Relaxed surfaces of La3ZnGaSeS6 (P63)

Miller indices refer to the conventional cell with roughly a = 10.3 Å, c = 6.1 Å. A slab's termination, or an adsorbate's site, needn't be the most stable one. Unless it was free, the lattice is the bulk crystal's, which may come from another functional.

A (10-10) slab (4 Ga, 12 La, 24 S, 4 Se and 4 Zn atoms), relaxed in r2SCAN+rVV10:
48
Lattice="6.1216 0 0 0 10.3233 0 0 0 33.5205" pbc="T T F"
Zn 1.622 0.129 8.494
S 2.564 2.139 8.665
S 4.712 5.491 8.712
S 2.637 8.578 9.042
La 6.067 3.061 9.269
S 5.717 0.227 9.647
La 0.074 7.703 9.955
Se 1.45 5.144 10.836
Ga 3.793 5.174 10.759
La 3.185 0.466 11.13
S 4.549 3.159 11.627
S 4.613 6.78 12.156
S 1.533 8.707 12.41
S 1.547 1.962 13.003
La 0.076 4.602 13.469
Ga 0.701 0.004 13.771
Se 4.486 10.304 13.812
S 2.977 4.8 14.555
La 3.102 7.737 14.607
S 6.039 6.9 15.348
La 3.108 2.009 15.586
S 1.55 9.957 15.853
S 6.044 3.057 15.964
Zn 2.852 5.167 16.764
Zn 5.913 5.156 16.756
S 2.983 7.266 17.556
S 4.61 0.366 17.668
La 0.047 8.314 17.934
S 2.979 3.423 18.173
La 0.041 2.586 18.913
S 6.038 5.523 18.965
Se 1.426 0.019 19.708
Ga 3.762 10.319 19.75
La 3.136 5.721 20.052
S 4.608 8.362 20.518
S 4.593 1.616 21.111
S 1.552 3.544 21.365
S 1.488 7.164 21.894
La 0.124 9.857 22.391
Se 4.511 5.179 22.684
Ga 0.732 5.149 22.761
La 3.135 2.62 23.565
S 2.656 10.097 23.874
La 3.006 7.263 24.251
S 5.698 1.746 24.478
S 1.651 4.832 24.809
S 5.625 8.185 24.856
Zn 4.683 10.194 25.027

A (10-10) slab (6 Ga, 18 La, 36 S, 6 Se and 6 Zn atoms), relaxed in r2SCAN+rVV10 with the first 30 atoms held:
72
Lattice="6.1216 0 0 0 10.3233 0 0 0 42.4608" pbc="T T F"
S 1.455 9.959 15.858
S 5.949 3.064 15.968
Zn 2.761 5.162 16.76
Zn 5.822 5.162 16.76
S 2.888 7.259 17.553
S 4.516 0.365 17.663
La 6.084 8.312 17.921
S 2.888 3.427 18.18
La 6.084 2.581 18.908
S 5.949 5.524 18.973
Se 1.325 0 19.74
Ga 3.662 0 19.74
La 3.023 5.732 20.069
S 4.516 8.342 20.463
S 4.516 1.617 21.095
S 1.455 3.545 21.366
S 1.455 7.143 21.998
La 6.084 9.753 22.392
Ga 0.601 5.162 22.72
Se 4.386 5.162 22.72
S 2.888 9.961 23.488
La 3.023 2.58 23.552
S 5.949 1.735 24.28
La 3.023 7.173 24.54
S 1.455 4.797 24.798
S 5.949 8.226 24.908
Zn 2.761 0 25.701
Zn 5.822 0 25.701
S 2.888 2.097 26.493
S 4.516 5.526 26.603
Zn 1.528 0.128 8.494
S 2.472 2.137 8.664
S 4.618 5.491 8.711
S 2.544 8.577 9.043
La 5.972 3.06 9.264
S 5.63 0.227 9.659
La 6.103 7.701 9.955
Se 1.356 5.141 10.834
Ga 3.699 5.173 10.759
La 3.089 0.467 11.131
S 4.456 3.158 11.625
S 4.52 6.779 12.155
S 1.439 8.706 12.413
S 1.455 1.961 13.009
La 6.103 4.6 13.467
Ga 0.607 0.003 13.774
Se 4.392 10.304 13.814
S 2.885 4.797 14.552
La 3.009 7.735 14.608
S 5.946 6.898 15.342
La 3.017 2.01 15.591
La 6.078 3.152 26.87
S 2.885 8.587 27.119
S 5.945 0.364 27.909
La 6.07 7.75 27.852
Se 1.331 5.181 28.647
Ga 3.668 5.159 28.687
La 3.042 0.561 28.993
S 4.516 3.201 29.452
S 4.5 6.779 30.048
S 1.459 8.706 30.306
S 1.396 2.003 30.836
La 0.028 4.695 31.33
Se 4.417 0.02 31.627
Ga 0.638 10.312 31.702
La 3.042 7.784 32.505
S 2.569 4.934 32.802
La 2.911 2.102 33.197
S 5.605 6.908 33.418
S 1.557 9.994 33.75
S 5.533 3.024 33.796
Zn 4.589 5.033 33.966
